Relaxed structures from a DFT study of gaseous ZrCl3(NCO); name: trichloro(isocyanato)zirconium

They can include metastable forms and fragments. An ion may have rearranged or come apart. Learned potentials proposed many of the starting structures.

The neutral form of ZrCl3(NCO) (1 C, 3 Cl, 1 N, 1 O and 1 Zr atoms, singlet), relaxed in ωB97X-D3(BJ):
7
pbc="F F F"
Zr -0.742 0.33 -0.658
Cl -0.648 -0.94 -2.597
Cl -0.368 2.563 -1.159
Cl -2.818 0.083 0.347
O 2.361 -1.05 2.096
C 1.536 -0.683 1.365
N 0.679 -0.303 0.605

The cation of ZrCl3(NCO) (1 C, 3 Cl, 1 N, 1 O and 1 Zr atoms, charge +1, doublet), relaxed in ωB97X-D3(BJ):
7
pbc="F F F"
Zr -0.915 0.31 -0.767
Cl -0.675 -0.873 -2.693
Cl -0.26 2.484 -0.917
Cl -2.933 0.007 0.231
O 2.483 -0.927 2.099
C 1.614 -0.648 1.397
N 0.686 -0.352 0.651

The anion of ZrCl3(NCO) (1 C, 3 Cl, 1 N, 1 O and 1 Zr atoms, charge -1, doublet), relaxed in ωB97X-D3(BJ):
7
pbc="F F F"
Zr -0.534 0.498 -0.808
Cl 0.083 -1.008 -2.603
Cl -0.2 2.658 -1.853
Cl -2.649 0.834 0.327
O 1.655 -1.57 2.522
C 1.098 -0.998 1.646
N 0.545 -0.415 0.767

The neutral form of ZrCl2(NCO) (1 C, 2 Cl, 1 N, 1 O and 1 Zr atoms, doublet), relaxed in ωB97X-D3(BJ):
6
pbc="F F F"
Zr -1.17 -0.151 0.34
Cl -1.86 -2.282 0.997
Cl -2.663 1.646 0.329
O 3.024 0.385 -0.876
C 1.912 0.264 -0.559
N 0.757 0.138 -0.23

The cation of ZrCl2(NCO) (1 C, 2 Cl, 1 N, 1 O and 1 Zr atoms, charge +1, singlet), relaxed in ωB97X-D3(BJ):
6
pbc="F F F"
Zr -1.017 -0.061 0.914
Cl -1.796 -2.149 0.529
Cl -2.425 1.5 0.081
O 2.718 0.324 -1.156
C 1.768 0.238 -0.527
N 0.751 0.148 0.159

The anion of ZrCl2(NCO) (1 C, 2 Cl, 1 N, 1 O and 1 Zr atoms, charge -1, singlet), relaxed in ωB97X-D3(BJ):
6
pbc="F F F"
Zr -1.244 0.089 0.305
Cl -2.271 -1.809 1.357
Cl -2.351 2.153 -0.224
O 3.108 -0.227 -0.754
C 1.958 -0.144 -0.48
N 0.801 -0.062 -0.205
